Relaxed crystal structures

CoS (P63/mmc), relaxed in r2SCAN:
{"group": "P6_3/mmc", "cell": {"a": 3.416, "c": 5.172}, "sites": [["Co", "2a", 0, 0, 0], ["S", "2c", "1/3", "2/3", 0.25]]}

CoH (P63mc), relaxed in r2SCAN:
{"group": "P6_3mc", "cell": {"a": 2.716, "c": 4.344}, "sites": [["Co", "2b", "1/3", "2/3", 0], ["H", "2b", "1/3", "2/3", 0.3793]]}

CoS (Cccm), relaxed in r2SCAN:
{"group": "Cccm", "cell": {"a": 4.324, "b": 5.074, "c": 5.943}, "sites": [["Co", "4e", 0.25, 0.25, 0], ["S", "4a", 0, 0, 0.25]]}
